Relaxed structures from a DFT study of the intrinsic stacking fault on (111) in a random zinc-blende Zn0.5Cd0.5Se alloy

They can include metastable forms and reference structures, such as a clean host or a free molecule. Learned potentials proposed many of the starting structures, and made any amorphous part.

The alloy (36 Cd, 72 Se and 36 Zn atoms), relaxed in r2SCAN:
144
Lattice="12.5068 -7.2208 0 0 14.4416 0 2.0845 1.2035 20.4349" pbc="T T T"
Zn 2.012 8.355 0.257
Zn 12.452 -2.376 0.429
Zn 10.481 1.117 0.352
Cd 4.164 4.834 0.401
Cd 12.527 4.801 0.418
Cd 6.254 8.398 0.376
Cd 4.109 12.085 0.449
Zn 10.453 -5.965 0.482
Zn 8.371 -2.412 0.486
Zn 2.085 1.245 0.515
Cd 6.285 1.189 0.483
Cd 8.44 4.786 0.511
Se 2.049 8.43 2.728
Se 10.316 1.31 2.815
Se 8.169 -2.393 2.934
Se 12.479 -2.368 2.877
Se 10.388 8.299 2.934
Se 2.273 1.176 3
Se 4.37 4.711 3.036
Se 6.246 8.207 3.005
Se 12.535 4.982 3.059
Se 4.147 12.197 3.097
Se 6.303 1.218 3.151
Se 8.392 4.798 3.168
Cd 12.532 -4.855 3.773
Zn 6.248 -1.166 3.85
Cd 10.327 -1.138 3.804
Zn 8.372 2.419 3.844
Cd 12.478 2.451 3.817
Cd 2.182 6 3.768
Cd 4.165 9.63 3.756
Zn 4.252 2.405 3.872
Zn 6.309 5.936 3.92
Zn 10.448 6.02 3.865
Cd 8.298 9.589 3.929
Zn 2.08 13.297 3.881
Se 6.395 -1.317 6.313
Se 8.519 2.386 6.314
Se 4.177 2.569 6.337
Se 10.516 6.104 6.339
Se 1.963 13.13 6.346
Se 12.32 -4.825 6.42
Se 10.322 -1.106 6.449
Se 2.165 5.971 6.409
Se 6.18 6.088 6.385
Se 4.278 9.518 6.387
Se 12.421 2.459 6.466
Se 8.319 9.617 6.586
Cd 6.307 1.194 7.117
Cd 2.047 1.207 7.159
Zn 12.421 4.813 7.249
Cd 8.358 4.86 7.239
Zn 10.367 8.388 7.245
Cd 4.19 11.997 7.229
Zn 8.398 -2.416 7.278
Cd 12.47 -2.355 7.331
Zn 10.455 1.212 7.278
Zn 4.195 4.893 7.251
Cd 2.085 8.438 7.34
Zn 6.253 8.4 7.282
Se 8.575 -2.359 9.745
Se 6.277 1.179 9.749
Se 12.292 4.722 9.749
Se 4.135 5.009 9.747
Se 10.395 8.268 9.7
Se 2.1 1.146 9.785
Se 10.575 1.18 9.752
Se 6.095 8.389 9.761
Se 8.229 4.954 9.887
Se 4.201 11.866 9.868
Se 12.57 -2.23 9.968
Se 2.078 8.491 9.971
Cd 12.465 -4.801 10.593
Cd 8.412 2.421 10.629
Cd 4.186 2.511 10.612
Zn 10.329 5.996 10.625
Cd 8.293 9.585 10.624
Cd 2 13.101 10.647
Cd 6.35 -1.276 10.69
Zn 10.501 -1.1 10.682
Zn 12.515 2.418 10.658
Zn 2.124 6.138 10.691
Zn 6.169 6.099 10.654
Zn 4.151 9.577 10.725
Se 12.62 2.403 13.141
Se 10.211 6.083 13.091
Se 6.153 6.154 13.14
Se 12.453 -4.838 13.215
Se 10.468 -1.006 13.166
Se 4.172 2.368 13.233
Se 2.12 6.198 13.159
Se 4.172 9.645 13.21
Se 6.444 -1.352 13.326
Se 8.339 2.272 13.254
Se 8.186 9.558 13.275
Se 2.09 13.041 13.282
Cd 10.331 -3.514 14.007
Zn 12.563 0.08 13.971
Cd 10.455 3.621 14.048
Cd 2.057 3.708 14.025
Zn 8.206 7.214 14.019
Zn 4.149 7.318 14.032
Cd 4.244 -0.113 14.12
Zn 8.378 -0.023 14.089
Cd 6.274 3.682 14.094
Cd 12.442 7.118 14.075
Zn 2.12 10.73 14.081
Zn 6.203 10.754 14.084
Se 12.632 0.098 16.455
Se 8.147 7.131 16.512
Se 4.121 7.318 16.515
Se 6.106 10.722 16.546
Se 10.385 -3.604 16.63
Se 8.252 0.083 16.55
Se 2.091 3.608 16.643
Se 2.082 10.797 16.579
Se 6.372 3.56 16.731
Se 10.443 3.767 16.681
Se 12.539 7.039 16.703
Se 4.312 -0.131 16.764
Zn 6.167 8.393 17.346
Cd 10.454 1.238 17.444
Zn 8.357 4.834 17.442
Cd 10.346 8.32 17.415
Zn 2.104 8.459 17.402
Zn 4.136 11.926 17.423
Cd 8.205 -2.395 17.455
Cd 12.493 -2.324 17.548
Zn 6.264 1.21 17.484
Zn 12.566 4.722 17.468
Cd 4.217 4.864 17.53
Cd 2.145 1.152 17.553
Se 6.14 8.474 19.819
Se 12.56 4.621 19.926
Se 8.391 4.84 19.892
Se 2.068 8.355 19.912
Se 4.171 11.88 19.886
Se 6.136 1.32 19.953
Se 10.59 8.467 20.044
Se 8.428 -2.305 20.083
Se 10.544 1.102 20.088
Se 12.493 -2.389 20.199
Se 2.105 1.348 20.187
Se 4.026 4.785 20.169

The alloy (36 Cd, 72 Se and 36 Zn atoms), relaxed in r2SCAN:
144
Lattice="12.5068 -7.2208 0 0 14.4416 0 -2.0845 1.2035 20.4315" pbc="T T T"
Zn 2.028 8.349 0.243
Zn 12.459 -2.374 0.398
Zn 10.469 1.122 0.378
Cd 6.283 1.187 0.415
Cd 6.218 8.402 0.398
Cd 4.115 12.061 0.424
Zn 10.46 -5.966 0.525
Zn 8.362 -2.396 0.507
Zn 2.085 1.245 0.507
Cd 4.149 4.834 0.475
Cd 8.434 4.78 0.452
Cd 0.024 12.031 0.465
Se 2.103 8.426 2.709
Se 10.288 1.317 2.85
Se -0.011 4.856 2.839
Se 8.146 -2.353 2.956
Se 2.284 1.173 2.987
Se 6.173 8.206 3.027
Se 10.414 8.29 2.989
Se 4.166 -2.288 3.068
Se 6.304 1.215 3.073
Se 4.337 4.71 3.115
Se 8.374 4.781 3.102
Se 0.042 12.216 3.111
Cd 0.006 9.644 3.735
Cd 10.355 -1.154 3.785
Cd 0.063 2.397 3.787
Cd 2.137 6.029 3.824
Cd 8.265 9.59 3.827
Zn 2.148 -1.144 3.863
Zn 6.198 -1.124 3.853
Zn 4.283 2.362 3.864
Zn 8.31 2.433 3.854
Zn 6.335 5.924 3.906
Zn 10.402 5.973 3.874
Cd 4.133 9.637 3.919
Se 6.16 -1.114 6.33
Se 4.331 2.39 6.331
Se 8.264 2.454 6.339
Se 10.308 5.897 6.345
Se 2.221 13.152 6.325
Se 10.501 -1.254 6.419
Se 0.015 2.591 6.436
Se 6.356 6.081 6.366
Se 0.135 9.506 6.366
Se 2.005 6.111 6.471
Se 8.151 9.613 6.467
Se 4.142 9.615 6.578
Zn 4.243 -2.403 7.233
Cd 2.139 1.202 7.178
Zn 6.304 1.204 7.196
Zn 8.264 4.779 7.233
Zn 6.189 8.381 7.248
Cd 10.391 8.411 7.175
Cd 0.029 11.982 7.216
Cd 8.282 -2.337 7.322
Cd 10.42 1.231 7.296
Zn 0.019 4.915 7.307
Cd 4.19 4.86 7.265
Zn 2.089 8.418 7.334
Se 4.42 -2.35 9.708
Se 6.423 1.172 9.689
Se 8.125 4.706 9.732
Se 6.221 8.262 9.704
Se 2.114 1.177 9.799
Se -0.037 5.018 9.789
Se 1.932 8.402 9.797
Se 10.436 8.355 9.801
Se 10.417 1.275 9.939
Se 4.061 4.948 9.911
Se 0.034 11.864 9.858
Se 8.399 -2.229 9.959
Cd 4.279 2.408 10.621
Zn 8.347 2.406 10.641
Cd 0.01 2.509 10.625
Cd 10.334 5.864 10.646
Zn 6.167 5.989 10.624
Cd 4.137 9.606 10.627
Cd 8.293 9.64 10.586
Zn 6.336 -1.092 10.662
Zn 10.451 -1.069 10.692
Zn 2.006 6.105 10.675
Zn -0.028 9.582 10.729
Cd 2.191 13.145 10.684
Se 6.296 -1.002 13.149
Se 8.446 2.399 13.127
Se 6.052 6.086 13.092
Se 10.453 -1.017 13.157
Se 4.184 2.271 13.247
Se -0.002 2.37 13.246
Se 1.989 6.16 13.155
Se -0.002 9.646 13.211
Se 8.287 9.608 13.211
Se 10.419 5.818 13.281
Se 4.02 9.567 13.278
Se 2.275 13.085 13.321
Cd 6.168 -3.506 14.001
Cd 10.391 -3.505 14.034
Zn 8.389 0.081 13.968
Zn 4.047 7.221 14.018
Zn -0.023 7.32 14.034
Zn 4.209 -0.024 14.08
Zn 10.45 3.506 14.076
Cd 6.292 3.626 14.054
Cd 2.114 3.677 14.078
Cd 8.275 7.128 14.086
Zn 2.031 10.753 14.088
Cd 0.071 14.323 14.109
Se 4.084 0.08 16.542
Se 8.467 0.09 16.452
Se 3.991 7.14 16.51
Se -0.05 7.32 16.515
Se 10.416 3.575 16.573
Se 1.935 10.72 16.55
Se 6.224 10.841 16.624
Se 10.428 -3.609 16.653
Se 2.208 3.554 16.715
Se 6.275 3.772 16.688
Se 8.366 7.043 16.715
Se 0.137 14.307 16.753
Zn 2.001 8.385 17.339
Cd 6.289 1.236 17.425
Zn 10.438 1.242 17.405
Zn 4.179 4.843 17.432
Cd 6.18 8.334 17.44
Zn -0.039 11.926 17.42
Cd 4.041 12.043 17.445
Zn 2.09 1.203 17.469
Zn 8.403 4.722 17.472
Cd 0.061 4.863 17.52
Cd 8.323 -2.325 17.569
Cd 10.483 8.373 17.557
Se 1.971 8.45 19.811
Se 10.4 1.145 19.915
Se 1.956 1.303 19.935
Se 8.408 4.622 19.931
Se 4.19 4.855 19.88
Se -0.013 11.879 19.883
Se 4.272 -2.312 20.073
Se 6.383 1.102 20.07
Se 6.409 8.491 20.073
Se 10.437 -5.874 20.194
Se 8.315 -2.39 20.221
Se -0.134 4.783 20.156

The alloy (36 Cd, 72 Se and 36 Zn atoms), relaxed in r2SCAN:
144
Lattice="12.5068 -7.2208 0 0 14.4416 0 0 -2.4069 20.4317" pbc="T T T"
Zn 2.013 8.36 0.262
Zn 12.443 -2.374 0.424
Zn 10.47 1.118 0.355
Cd 4.166 4.826 0.425
Cd 6.239 8.384 0.398
Zn 10.462 -5.966 0.489
Cd 4.111 -2.364 0.476
Zn 8.365 -2.402 0.471
Zn 2.089 1.249 0.455
Cd 6.279 1.189 0.477
Cd 8.43 4.781 0.474
Cd 0.026 12.021 0.497
Se 2.065 8.436 2.732
Se 10.288 1.305 2.82
Se 10.415 -6.143 2.944
Se 8.159 -2.364 2.915
Se 12.464 -2.366 2.873
Se 2.291 1.193 2.921
Se 6.229 8.177 3.031
Se 4.152 -2.252 3.129
Se 6.289 1.229 3.142
Se 4.381 4.698 3.061
Se 8.369 4.787 3.127
Se 0.04 12.205 3.15
Cd 2.179 5.992 3.734
Cd 8.296 -4.839 3.834
Cd 10.317 -1.138 3.825
Cd 0.073 2.365 3.755
Zn 8.345 2.428 3.846
Cd 12.466 2.409 3.81
Cd 4.173 9.62 3.815
Zn 2.116 -1.067 3.882
Zn 6.249 -1.139 3.86
Zn 4.23 2.387 3.883
Zn 10.396 6.008 3.86
Zn 6.322 5.91 3.977
Se 6.42 -1.211 6.326
Se 2.095 -1.008 6.346
Se 8.451 2.465 6.323
Se 10.248 6.012 6.324
Se 0.085 2.363 6.401
Se 4.087 2.485 6.355
Se 2.213 5.923 6.368
Se 8.24 -4.721 6.473
Se 10.325 -1.145 6.473
Se 12.389 2.255 6.455
Se 6.256 5.991 6.463
Se 4.296 9.513 6.454
Cd 12.468 4.82 7.118
Cd 4.214 -2.387 7.15
Cd 6.266 1.27 7.23
Zn 4.191 4.796 7.243
Zn 8.298 4.773 7.177
Cd 10.396 -5.981 7.318
Zn 8.362 -2.394 7.28
Zn 10.322 1.182 7.302
Zn 2.111 1.306 7.266
Cd 0.01 4.837 7.307
Cd 2.107 8.355 7.329
Zn 6.331 8.377 7.272
Se 8.315 4.66 9.646
Se 4.02 4.787 9.731
Se 6.505 8.448 9.743
Se 4.192 -2.42 9.78
Se 8.489 -2.433 9.756
Se 10.198 1.108 9.785
Se 2.055 1.407 9.753
Se 0.01 11.988 9.755
Se 6.143 1.353 9.879
Se 2.115 8.256 9.946
Se 10.493 -5.847 9.956
Se 12.505 -2.337 9.95
Cd 6.337 -1.176 10.635
Cd 2.088 -1.094 10.615
Zn 8.237 2.402 10.616
Zn 4.089 2.504 10.647
Cd 6.219 5.956 10.623
Cd 10.373 6.024 10.584
Zn 8.424 -4.721 10.672
Zn 10.434 -1.203 10.665
Cd 12.409 2.296 10.655
Zn 0.039 2.535 10.683
Zn 2.071 5.95 10.734
Cd 4.293 9.555 10.686
Se 10.54 -1.211 13.145
Se 4.067 2.546 13.134
Se 8.122 2.483 13.084
Se 8.388 -4.619 13.158
Se 2.079 -1.245 13.234
Se 0.034 2.585 13.153
Se 2.089 6.026 13.218
Se 10.363 5.989 13.206
Se 6.262 -1.334 13.259
Se 12.505 2.214 13.291
Se 6.099 5.945 13.273
Se 4.367 9.477 13.326
Cd 12.47 -7.125 14.023
Zn 10.48 -3.534 13.972
Cd 8.378 0.021 14.044
Zn 6.117 3.604 14.021
Zn 2.062 3.701 14.034
Cd 8.243 7.318 14.002
Zn 6.301 -3.635 14.084
Cd 4.187 0.07 14.079
Cd 10.351 3.51 14.083
Zn 0.039 7.12 14.082
Zn 4.118 7.144 14.087
Cd 2.163 10.713 14.115
Se 6.175 -3.533 16.545
Se 10.552 -3.514 16.455
Se 6.062 3.524 16.512
Se 2.035 3.711 16.515
Se 0.006 -0.008 16.642
Se 4.018 7.113 16.552
Se 0 7.19 16.583
Se 8.297 7.231 16.625
Se 4.285 -0.055 16.717
Se 8.365 0.167 16.679
Se 10.446 3.431 16.709
Se 2.23 10.698 16.759
Zn 4.081 4.781 17.349
Cd 8.372 -2.364 17.428
Zn 6.267 1.222 17.427
Cd 8.256 4.718 17.422
Zn 0.019 4.853 17.406
Zn 2.051 8.321 17.435
Cd 10.41 -5.936 17.545
Zn 4.186 -2.407 17.47
Zn 10.489 1.116 17.479
Cd 2.134 1.255 17.516
Cd 6.118 8.435 17.463
Cd 0.06 11.974 17.551
Se 4.049 4.853 19.823
Se 12.486 -2.47 19.917
Se 4.058 -2.308 19.935
Se 10.492 1.017 19.939
Se 6.293 1.224 19.875
Se 2.08 8.278 19.903
Se 6.339 -5.929 20.091
Se 8.454 -2.501 20.071
Se 8.5 4.867 20.052
Se 10.402 -6.002 20.195
Se 0.018 -2.28 20.186
Se 1.939 1.187 20.153

The alloy (36 Cd, 72 Se and 36 Zn atoms), relaxed in r2SCAN:
144
Lattice="12.5068 -7.2208 0 0 14.4416 0 -2.0845 1.2035 20.4312" pbc="T T T"
Zn 10.465 1.118 0.334
Zn 2.02 8.358 0.269
Zn 12.457 -2.37 0.424
Cd 4.159 4.825 0.421
Cd 6.235 8.397 0.378
Cd 0.008 12.035 0.434
Zn 10.461 -5.972 0.536
Cd 4.123 -2.377 0.452
Zn 8.365 -2.417 0.483
Cd 6.275 1.177 0.486
Zn 2.087 1.25 0.458
Cd 8.435 4.77 0.506
Se 2.078 8.443 2.742
Se 10.279 1.317 2.792
Se 8.155 -2.396 2.931
Se 2.279 1.184 2.926
Se -0.019 4.867 2.871
Se 6.21 8.208 3.006
Se 10.418 8.29 3.003
Se 4.168 -2.27 3.1
Se 4.351 4.705 3.058
Se 0.007 12.233 3.078
Se 6.277 1.204 3.155
Se 8.367 4.764 3.16
Cd -0.042 9.672 3.723
Zn 2.108 -1.119 3.801
Cd 10.32 -1.132 3.76
Cd 0.077 2.385 3.775
Cd 2.173 6.018 3.794
Zn 6.246 -1.163 3.876
Zn 4.227 2.385 3.868
Zn 8.329 2.393 3.865
Zn 6.311 5.931 3.897
Zn 10.39 5.986 3.915
Cd 4.168 9.634 3.868
Cd 8.283 9.576 3.887
Se 2.093 -1.179 6.243
Se 6.421 -1.297 6.345
Se 8.422 2.3 6.341
Se 4.097 2.494 6.329
Se 10.333 -1.102 6.394
Se 0.133 2.543 6.421
Se 10.256 5.941 6.397
Se 2.21 6.053 6.442
Se 6.24 6.113 6.352
Se -0.132 9.691 6.355
Se 8.245 9.54 6.538
Se 4.283 9.562 6.519
Cd 4.261 -0.011 7.166
Cd 6.314 3.629 7.24
Zn 10.359 3.568 7.21
Zn 2.149 3.718 7.229
Zn 8.263 7.169 7.236
Cd 2.07 10.822 7.225
Cd -0.058 14.451 7.188
Zn 6.27 -3.599 7.281
Cd 10.405 -3.568 7.27
Zn 8.339 0 7.27
Zn 4.227 7.204 7.271
Cd 0.016 7.25 7.332
Se 6.172 -3.412 9.746
Se 10.43 3.41 9.697
Se 2.145 3.797 9.703
Se 4.165 7.086 9.744
Se 8.195 7.144 9.707
Se 4.301 -0.044 9.802
Se 8.347 0.038 9.774
Se -0.02 14.443 9.82
Se 10.405 -3.382 9.898
Se 6.455 3.665 9.891
Se 1.907 10.722 9.851
Se 0.005 7.23 9.968
Cd 8.273 9.65 10.547
Zn 8.417 2.361 10.646
Cd 0.044 2.502 10.631
Cd 4.229 2.455 10.623
Cd 10.351 5.887 10.619
Zn 6.202 6.01 10.625
Zn 6.333 -1.108 10.666
Zn 10.395 -1.057 10.678
Zn 2.087 6.075 10.662
Zn -0.075 9.579 10.707
Cd 4.138 9.574 10.662
Cd 2.132 13.198 10.711
Se 10.43 -1.002 13.148
Se 8.48 2.378 13.134
Se 6.031 6.085 13.091
Se 2.01 6.154 13.15
Se 6.323 -1.021 13.157
Se 4.163 2.273 13.248
Se 8.295 9.592 13.178
Se -0.019 9.662 13.195
Se 0.021 2.364 13.253
Se 10.427 5.815 13.26
Se 4.026 9.553 13.311
Se 2.273 13.09 13.34
Cd 6.188 -3.528 14.011
Cd 10.396 -3.506 13.983
Zn 8.389 0.077 14.01
Cd 6.302 3.609 14.009
Zn -0.023 7.325 13.995
Zn 4.224 -0.03 14.065
Zn 10.452 3.514 14.096
Cd 2.116 3.687 14.116
Cd 8.273 7.114 14.06
Zn 4.047 7.214 14.057
Zn 2.026 10.75 14.076
Cd 0.066 14.322 14.128
Se 4.088 0.079 16.528
Se 8.462 0.094 16.482
Se 3.987 7.132 16.541
Se -0.049 7.326 16.486
Se 1.927 10.72 16.543
Se 10.425 -3.607 16.611
Se 10.418 3.582 16.585
Se 6.228 10.833 16.635
Se 2.204 3.557 16.744
Se 6.275 3.767 16.654
Se 8.364 7.042 16.689
Se 0.135 14.309 16.768
Zn 1.992 8.39 17.344
Cd 6.275 1.245 17.437
Zn 10.447 1.242 17.402
Zn 4.194 4.827 17.444
Cd 6.187 8.325 17.447
Zn -0.035 11.929 17.435
Cd 4.036 12.042 17.429
Zn 2.1 1.197 17.47
Zn 8.39 4.726 17.457
Cd 0.041 4.873 17.501
Cd 10.472 8.384 17.535
Cd 8.334 -2.334 17.569
Se 1.963 8.462 19.816
Se 10.408 1.143 19.914
Se 1.97 1.297 19.937
Se 8.391 4.625 19.913
Se 4.214 4.828 19.895
Se -0.007 11.884 19.9
Se 4.264 -2.316 20.058
Se 6.363 1.096 20.078
Se -0.145 4.795 20.137
Se 6.422 8.469 20.081
Se 10.432 -5.869 20.171
Se 8.326 -2.399 20.221

The alloy (36 Cd, 72 Se and 36 Zn atoms), relaxed in r2SCAN:
144
Lattice="12.5068 -7.2208 0 0 14.4416 0 0 -2.4069 20.4328" pbc="T T T"
Zn 10.468 1.123 0.343
Zn 2.012 8.361 0.281
Zn 12.458 -2.369 0.408
Zn 2.083 1.249 0.444
Cd 4.159 4.835 0.422
Cd 6.231 8.394 0.37
Zn 10.47 -5.976 0.512
Cd 4.121 -2.369 0.464
Zn 8.355 -2.405 0.476
Cd 6.276 1.176 0.487
Cd 8.434 4.774 0.512
Cd 0.009 12.034 0.455
Se 10.289 1.313 2.804
Se 2.064 8.434 2.758
Se 8.135 -2.379 2.922
Se 12.492 -2.352 2.852
Se 2.272 1.178 2.91
Se 10.438 -6.162 2.975
Se 6.208 8.197 2.997
Se 4.163 -2.265 3.115
Se 4.37 4.711 3.057
Se 0.01 12.222 3.101
Se 6.274 1.198 3.157
Se 8.375 4.767 3.169
Cd 10.318 -1.15 3.743
Cd 8.3 -4.864 3.801
Zn 2.104 -1.112 3.82
Cd 0.081 2.393 3.76
Zn 4.215 2.386 3.836
Cd 12.462 2.446 3.781
Cd 2.181 5.997 3.793
Cd 4.167 9.629 3.849
Zn 6.234 -1.16 3.919
Zn 8.328 2.39 3.853
Zn 6.326 5.935 3.929
Zn 10.398 5.992 3.925
Se 2.082 -1.156 6.264
Se 8.414 2.299 6.324
Se 4.062 2.497 6.288
Se 8.287 -4.889 6.439
Se 6.403 -1.294 6.399
Se 10.327 -1.149 6.375
Se 12.37 2.473 6.423
Se 0.127 2.57 6.402
Se 2.221 6.001 6.44
Se 10.264 5.975 6.409
Se 6.265 6.121 6.393
Se 4.296 9.551 6.496
Cd 12.449 -7.159 7.213
Zn 6.322 -3.656 7.233
Cd 4.242 0.031 7.202
Cd 6.276 3.602 7.191
Zn 10.32 3.602 7.204
Zn 8.283 7.24 7.25
Cd 2.104 10.833 7.213
Cd 10.403 -3.596 7.326
Zn 8.371 -0.002 7.255
Zn 2.138 3.677 7.29
Cd 0.018 7.199 7.273
Zn 4.211 7.196 7.255
Se 6.39 -3.644 9.697
Se 8.534 0.062 9.747
Se 10.257 3.556 9.681
Se 4.016 7.104 9.713
Se 8.256 7.4 9.726
Se 4.22 0.181 9.841
Se 6.228 3.476 9.835
Se 2.102 3.622 9.791
Se 2.069 10.848 9.843
Se 12.479 -6.989 9.85
Se 0.017 7.02 9.9
Se 10.434 -3.571 9.964
Cd 6.357 -1.166 10.607
Cd 12.419 2.331 10.636
Zn 8.282 2.377 10.607
Cd 10.359 6.049 10.56
Cd 4.24 9.569 10.642
Zn 8.376 -4.743 10.663
Zn 10.452 -1.219 10.703
Cd 2.086 -1.104 10.675
Zn 4.129 2.487 10.678
Zn 0.031 2.552 10.671
Zn 2.073 5.936 10.684
Cd 6.211 5.986 10.665
Se 8.122 2.458 13.08
Se 0.034 2.613 13.143
Se 8.389 -4.644 13.157
Se 6.26 -1.351 13.232
Se 10.537 -1.214 13.18
Se 4.076 2.552 13.16
Se 2.089 6.041 13.179
Se 10.383 5.985 13.186
Se 2.087 -1.249 13.29
Se 6.108 5.945 13.311
Se 0.003 9.44 13.277
Se 4.362 9.469 13.287
Cd 12.473 -7.1 14.009
Zn 10.471 -3.541 13.985
Zn 6.133 3.6 14.037
Zn 2.066 3.723 14.026
Cd 8.269 7.298 14.019
Zn 6.297 -3.652 14.061
Cd 8.362 0.005 14.057
Cd 4.208 0.07 14.086
Cd 10.348 3.504 14.068
Zn 0.042 7.128 14.075
Zn 4.114 7.144 14.077
Cd 2.169 10.697 14.122
Se 6.171 -3.536 16.522
Se 10.549 -3.524 16.467
Se 6.069 3.52 16.53
Se 2.033 3.717 16.504
Se 4.011 7.113 16.542
Se 0 0.004 16.63
Se 0.002 7.192 16.577
Se 8.311 7.219 16.64
Se 4.296 -0.057 16.725
Se 8.357 0.157 16.688
Se 10.444 3.429 16.695
Se 2.231 10.69 16.764
Zn 4.08 4.782 17.342
Cd 8.364 -2.378 17.43
Cd 8.265 4.709 17.448
Zn 0.018 4.856 17.402
Zn 2.049 8.315 17.445
Cd 6.12 8.43 17.433
Zn 4.188 -2.412 17.468
Zn 10.485 1.113 17.464
Zn 6.27 1.221 17.454
Cd 2.138 1.255 17.497
Cd 0.058 11.982 17.521
Cd 10.412 -5.941 17.575
Se 4.04 4.858 19.816
Se 12.488 -2.464 19.913
Se 4.057 -2.31 19.933
Se 10.479 1.018 19.923
Se 6.296 1.222 19.904
Se 2.078 8.276 19.912
Se 6.342 -5.924 20.062
Se 8.451 -2.506 20.074
Se 1.944 1.185 20.134
Se 8.505 4.859 20.079
Se 10.404 -6.005 20.224
Se 0.014 -2.268 20.157

The alloy (36 Cd, 72 Se and 36 Zn atoms), relaxed in r2SCAN:
144
Lattice="12.5068 -7.2208 0 0 14.4416 0 2.0845 1.2035 20.4311" pbc="T T T"
Zn 10.463 1.122 0.34
Zn 2.011 8.355 0.261
Zn 12.464 -2.376 0.421
Cd 4.158 4.836 0.434
Cd 12.515 4.812 0.435
Cd 6.239 8.397 0.355
Cd 4.119 12.075 0.445
Zn 10.466 -5.971 0.524
Zn 8.358 -2.416 0.486
Zn 2.081 1.25 0.464
Cd 6.282 1.179 0.509
Cd 8.429 4.767 0.5
Se 2.06 8.433 2.733
Se 10.281 1.321 2.801
Se 8.149 -2.396 2.933
Se 12.513 -2.366 2.868
Se 2.274 1.181 2.932
Se 6.221 8.21 2.982
Se 10.427 8.293 2.989
Se 4.358 4.709 3.069
Se 12.516 5.005 3.077
Se 4.163 12.182 3.095
Se 6.29 1.202 3.181
Se 8.364 4.766 3.157
Cd 10.338 -1.147 3.718
Cd 12.464 2.452 3.747
Cd 12.583 -4.84 3.803
Cd 2.184 6.021 3.817
Cd 4.162 9.63 3.801
Zn 2.102 13.321 3.814
Zn 6.241 -1.171 3.899
Zn 4.226 2.382 3.862
Zn 8.341 2.404 3.896
Zn 6.315 5.946 3.901
Zn 10.391 5.99 3.888
Cd 8.292 9.573 3.876
Se 10.368 -1.134 6.35
Se 4.083 2.49 6.318
Se 2.074 13.255 6.26
Se 6.41 -1.326 6.37
Se 8.45 2.321 6.378
Se 12.385 2.477 6.383
Se 10.258 5.957 6.363
Se 6.245 6.144 6.358
Se 4.268 9.546 6.443
Se 12.629 -4.685 6.452
Se 2.23 6.063 6.466
Se 8.259 9.527 6.524
Cd 4.248 -0.011 7.165
Zn 8.376 -0.03 7.196
Cd 6.296 3.645 7.187
Zn 10.399 3.629 7.242
Zn 2.143 3.722 7.232
Zn 8.284 7.168 7.247
Cd 12.431 7.221 7.221
Cd 2.1 10.808 7.237
Zn 6.251 10.767 7.245
Cd 10.389 -3.57 7.313
Cd 12.522 0.023 7.329
Zn 4.239 7.238 7.307
Se 8.466 -0.044 9.667
Se 10.609 3.675 9.737
Se 2.079 3.845 9.701
Se 8.309 7.075 9.723
Se 6.077 10.733 9.707
Se 4.16 0.002 9.799
Se 6.299 3.781 9.831
Se 4.188 7.231 9.8
Se 10.335 -3.421 9.945
Se 12.358 7.162 9.86
Se 2.093 10.636 9.871
Se 12.515 0.037 9.966
Cd 12.513 -4.749 10.596
Cd 8.436 2.431 10.585
Cd 4.15 2.496 10.63
Zn 10.333 5.98 10.619
Zn 2.116 6.137 10.642
Zn 6.229 6.093 10.648
Cd 6.325 -1.25 10.655
Zn 10.446 -1.088 10.715
Zn 12.534 2.395 10.691
Zn 4.142 9.552 10.672
Cd 8.243 9.553 10.66
Cd 2.043 13.14 10.682
Se 10.179 6.066 13.087
Se 2.114 6.212 13.121
Se 6.163 6.164 13.135
Se 12.494 -4.828 13.221
Se 10.467 -1.005 13.195
Se 8.336 2.26 13.215
Se 4.162 2.363 13.25
Se 12.622 2.404 13.171
Se 4.166 9.651 13.169
Se 6.448 -1.359 13.294
Se 8.18 9.543 13.309
Se 2.103 13.051 13.312
Cd 10.345 -3.53 13.986
Zn 12.566 0.08 13.986
Cd 2.073 3.742 14.048
Cd 12.422 7.114 14.042
Zn 4.147 7.327 14.001
Cd 4.265 -0.115 14.134
Zn 8.37 -0.025 14.082
Cd 10.437 3.607 14.054
Cd 6.282 3.681 14.06
Zn 8.202 7.206 14.056
Zn 2.128 10.732 14.083
Zn 6.191 10.751 14.074
Se 8.248 0.083 16.537
Se 12.637 0.087 16.468
Se 8.152 7.129 16.54
Se 4.118 7.327 16.487
Se 6.094 10.724 16.537
Se 10.393 -3.612 16.619
Se 2.086 10.797 16.58
Se 2.094 3.619 16.657
Se 6.377 3.556 16.704
Se 10.438 3.763 16.684
Se 12.527 7.037 16.678
Se 4.316 -0.131 16.773
Zn 6.16 8.392 17.337
Cd 8.208 -2.401 17.424
Cd 10.452 1.231 17.436
Cd 10.355 8.324 17.44
Zn 2.105 8.46 17.404
Zn 4.133 11.928 17.435
Cd 2.132 1.147 17.527
Zn 6.268 1.213 17.48
Zn 12.566 4.724 17.454
Zn 8.349 4.824 17.451
Cd 4.235 4.876 17.506
Cd 12.487 -2.332 17.572
Se 6.128 8.464 19.81
Se 6.143 1.312 19.944
Se 12.56 4.626 19.912
Se 8.372 4.826 19.901
Se 2.062 8.36 19.913
Se 4.162 11.884 19.899
Se 8.429 -2.312 20.053
Se 10.532 1.097 20.081
Se 4.033 4.794 20.14
Se 10.596 8.466 20.072
Se 12.492 -2.394 20.224
Se 2.096 1.348 20.164
